Relaxed structures: P63/mmc Hf(10-10) on Pmn21 Cu2CdSiSe4(010)

7 cells of Hf(10-10) on 2 of Cu2CdSiSe4(010), with [1-21-1] along [101]; the film is strained by −1.7% and −4.7% in the plane and +2.7% along its normal. The learned potential PET-MAD placed the film on the substrate, for up to three pairs of terminations. DFT then relaxed up to 6 Å on each side of the interface, with the rest of the substrate held and the rest of the film rigid, and the same atoms of each slab alone.

The interface (Cd16Cu32Hf70Se64Si16), relaxed in r2SCAN+rVV10:
198
Lattice="6.5564 7.9889 0 -6.5564 7.9889 0 0 0 53.76" pbc="T T F"
Se -0.84 2.194 7.311
Se -0.837 5.81 7.316
Se -0.84 10.183 7.311
Se -0.837 13.799 7.316
Se 2.246 3.993 8.139
Cu -3 10.026 8.148
Cu 3.556 10.026 8.148
Se 2.246 11.982 8.139
Cu -3.002 5.947 8.154
Cu 3.555 5.947 8.154
Si -0.057 4 8.466
Si -0.057 11.989 8.466
Se -3.996 7.988 8.749
Cd -0.143 8 8.651
Se 2.561 7.988 8.749
Cd 6.413 8 8.651
Cd 3.244 3.994 10.645
Cd 3.244 11.983 10.645
Se -0.646 3.996 10.702
Se -0.646 11.985 10.702
Si -3.323 7.989 10.933
Si 3.233 7.989 10.933
Se -1.04 7.989 11.134
Se 5.517 7.989 11.134
Cu 0 2.005 11.885
Cu 0 5.984 11.885
Cu 0 9.994 11.885
Cu 0 13.973 11.885
Se -4.17 6.169 12.014
Se 2.387 6.169 12.014
Se -4.17 9.809 12.014
Se 2.387 9.809 12.014
Se -0.891 2.175 14.138
Se -0.891 5.814 14.138
Se -0.891 10.164 14.138
Se -0.891 13.803 14.138
Cu -3.278 6 14.267
Cu 3.278 6 14.267
Cu -3.278 9.978 14.267
Cu 3.278 9.978 14.267
Se 2.24 3.994 15.059
Se 2.24 11.983 15.059
Si -0.053 3.994 15.259
Si -0.053 11.983 15.259
Cd -0.023 7.989 15.43
Cd 6.533 7.989 15.43
Se -3.93 7.989 15.452
Se 2.626 7.989 15.452
Se -0.652 3.994 17.474
Cd 3.255 3.994 17.496
Se -0.652 11.983 17.474
Cd 3.255 11.983 17.496
Si -3.331 7.989 17.667
Si 3.226 7.989 17.667
Se -1.038 7.989 17.867
Se 5.519 7.989 17.867
Cu 0 2.005 18.659
Cu 0 5.984 18.659
Cu 0 9.994 18.659
Cu 0 13.973 18.659
Se -4.17 6.169 18.788
Se 2.387 6.169 18.788
Se -4.17 9.809 18.788
Se 2.387 9.809 18.788
Se -0.891 2.175 20.912
Se -0.891 5.814 20.912
Se -0.891 10.164 20.912
Se -0.891 13.803 20.912
Cu -3.278 6 21.041
Cu 3.278 6 21.041
Cu -3.278 9.978 21.041
Cu 3.278 9.978 21.041
Se 2.24 3.994 21.833
Se 2.24 11.983 21.833
Si -0.053 3.994 22.033
Si -0.053 11.983 22.033
Se -3.93 7.989 22.227
Cd -0.023 7.989 22.205
Se 2.626 7.989 22.227
Cd 6.533 7.989 22.205
Se -0.652 3.994 24.248
Se -0.652 11.983 24.248
Cd 3.255 3.994 24.27
Cd 3.255 11.983 24.27
Si -3.331 7.989 24.442
Si 3.226 7.989 24.442
Se -1.038 7.989 24.642
Se 5.519 7.989 24.642
Cu 0 2.005 25.434
Cu 0 5.984 25.434
Cu 0 9.994 25.434
Cu 0 13.973 25.434
Se -4.17 6.169 25.563
Se 2.387 6.169 25.563
Se -4.17 9.809 25.563
Se 2.387 9.809 25.563
Se -0.891 2.175 27.687
Se -0.891 5.814 27.687
Se -0.891 10.164 27.687
Se -0.891 13.803 27.687
Cu 3.258 5.694 27.777
Cu -3.287 5.953 27.818
Cu 3.23 10.021 27.772
Cu -3.315 10.067 27.85
Si 0.046 11.995 28.725
Se 2.301 11.992 28.8
Si -0.037 3.986 28.901
Se 2.716 7.794 28.895
Cd -6.503 7.954 28.868
Se 2.237 3.923 29.015
Cd 0.097 7.987 28.961
Se -3.923 7.982 29.078
Cd 3.933 9.636 30.317
Se -0.978 12.464 30.716
Se -1.103 3.534 31.12
Cd 3.483 6.245 31.07
Se -1.476 8.609 31.302
Si -3.763 8.08 31.399
Se 6.151 7.862 31.578
Se 1.642 9.959 31.715
Se 0.666 5.934 31.819
Cu -1.417 10.806 32.279
Cu -0.281 1.891 32.855
Se -4.194 5.354 32.915
Se -3.753 11.236 32.92
Cu -0.067 12.737 32.946
Cu -1.103 6.962 32.993
Si 2.475 8.273 33.07
Hf -5.252 7.736 33.699
Hf -0.562 4.367 33.766
Hf 4.869 6.987 33.836
Hf 2.229 5.676 33.902
Hf -2.482 8.991 33.949
Hf 3.212 11.005 33.87
Hf 0.42 10.046 34.14
Hf -1.915 11.94 34.916
Hf -2.819 6.106 35.184
Hf 1.67 2.654 35.251
Hf 0.921 12.96 35.304
Hf -1.035 1.517 35.371
Hf -0.091 7.319 35.404
Hf 2.735 8.405 35.545
Hf -2.02 3.831 36.645
Hf 0.798 4.974 36.63
Hf -3.94 8.32 36.61
Hf 3.66 6.017 36.821
Hf -1.142 9.608 36.78
Hf -0.144 15.224 36.844
Hf 1.757 10.688 36.934
Hf 0.338 2.139 38.025
Hf -4.322 5.55 38.017
Hf -1.542 6.697 38.001
Hf -3.468 11.235 37.992
Hf -0.593 12.391 37.978
Hf 1.235 7.822 38.095
Hf 4.098 8.975 38.126
Hf -0.603 4.402 39.743
Hf 2.207 5.544 39.743
Hf 5.016 6.685 39.743
Hf -5.286 7.826 39.743
Hf -2.477 8.968 39.743
Hf 0.333 10.109 39.743
Hf 3.143 11.25 39.743
Hf -1.073 1.547 40.821
Hf 1.737 2.689 40.821
Hf -2.946 6.113 40.821
Hf -0.137 7.254 40.821
Hf 2.673 8.395 40.821
Hf -2.01 11.819 40.821
Hf 0.8 12.96 40.821
Hf -2.01 3.833 42.547
Hf 0.8 4.974 42.547
Hf 3.61 6.116 42.547
Hf -3.883 8.398 42.547
Hf -1.073 9.539 42.547
Hf 1.737 10.681 42.547
Hf -0.136 15.246 42.547
Hf 0.332 2.119 43.685
Hf -4.351 5.543 43.685
Hf -1.541 6.684 43.685
Hf 1.269 7.826 43.685
Hf 4.079 8.967 43.685
Hf -3.414 11.249 43.685
Hf -0.604 12.391 43.685
Hf -0.608 4.4 45.39
Hf 2.202 5.541 45.39
Hf 5.012 6.682 45.39
Hf -5.291 7.824 45.39
Hf -2.481 8.965 45.39
Hf 0.329 10.106 45.39
Hf 3.139 11.248 45.39
Hf -1.078 1.546 46.428
Hf 1.732 2.687 46.428
Hf -2.952 6.111 46.428
Hf -0.142 7.252 46.428
Hf 2.668 8.393 46.428
Hf -2.015 11.817 46.428
Hf 0.795 12.958 46.428

The strained slab of P63/mmc Hf(10-10) alone (Hf70), relaxed in r2SCAN+rVV10:
70
Lattice="6.5564 7.9889 0 -6.5564 7.9889 0 0 0 25.6" pbc="T T F"
Hf -0.629 4.397 6.68
Hf 2.182 5.538 6.68
Hf 4.992 6.679 6.68
Hf -5.312 7.821 6.68
Hf -2.502 8.962 6.68
Hf 0.308 10.103 6.68
Hf 3.118 11.244 6.68
Hf -1.096 1.543 7.689
Hf 1.714 2.685 7.689
Hf -2.97 6.108 7.689
Hf -0.16 7.25 7.689
Hf 2.65 8.392 7.689
Hf -2.033 11.815 7.69
Hf 0.777 12.956 7.688
Hf -2.033 3.826 9.424
Hf 0.776 4.967 9.422
Hf 3.586 6.109 9.422
Hf -3.906 8.391 9.424
Hf -1.096 9.532 9.424
Hf 1.713 10.674 9.424
Hf -0.16 15.239 9.423
Hf 0.309 2.114 10.523
Hf -4.375 5.538 10.523
Hf -1.565 6.679 10.523
Hf 1.245 7.821 10.523
Hf 4.055 8.962 10.523
Hf -3.438 11.245 10.523
Hf -0.628 12.386 10.523
Hf -0.626 4.397 12.264
Hf 2.184 5.539 12.264
Hf 4.994 6.68 12.264
Hf -5.309 7.821 12.264
Hf -2.499 8.962 12.264
Hf 0.311 10.104 12.264
Hf 3.121 11.245 12.264
Hf -1.096 1.542 13.342
Hf 1.714 2.684 13.342
Hf -2.969 6.107 13.342
Hf -0.159 7.249 13.342
Hf 2.651 8.39 13.342
Hf -2.032 11.814 13.342
Hf 0.778 12.955 13.342
Hf -2.032 3.828 15.068
Hf 0.778 4.969 15.068
Hf 3.588 6.111 15.068
Hf -3.905 8.393 15.068
Hf -1.095 9.534 15.068
Hf 1.714 10.676 15.068
Hf -0.159 15.241 15.068
Hf 0.31 2.114 16.205
Hf -4.373 5.538 16.205
Hf -1.563 6.679 16.205
Hf 1.246 7.821 16.205
Hf 4.056 8.962 16.205
Hf -3.437 11.244 16.205
Hf -0.627 12.386 16.205
Hf -0.63 4.395 17.91
Hf 2.18 5.536 17.91
Hf 4.99 6.677 17.91
Hf -5.313 7.818 17.91
Hf -2.503 8.96 17.91
Hf 0.307 10.101 17.91
Hf 3.117 11.242 17.91
Hf -1.101 1.54 18.949
Hf 1.709 2.682 18.949
Hf -2.974 6.106 18.949
Hf -0.164 7.247 18.949
Hf 2.646 8.388 18.949
Hf -2.037 11.812 18.949
Hf 0.773 12.953 18.949
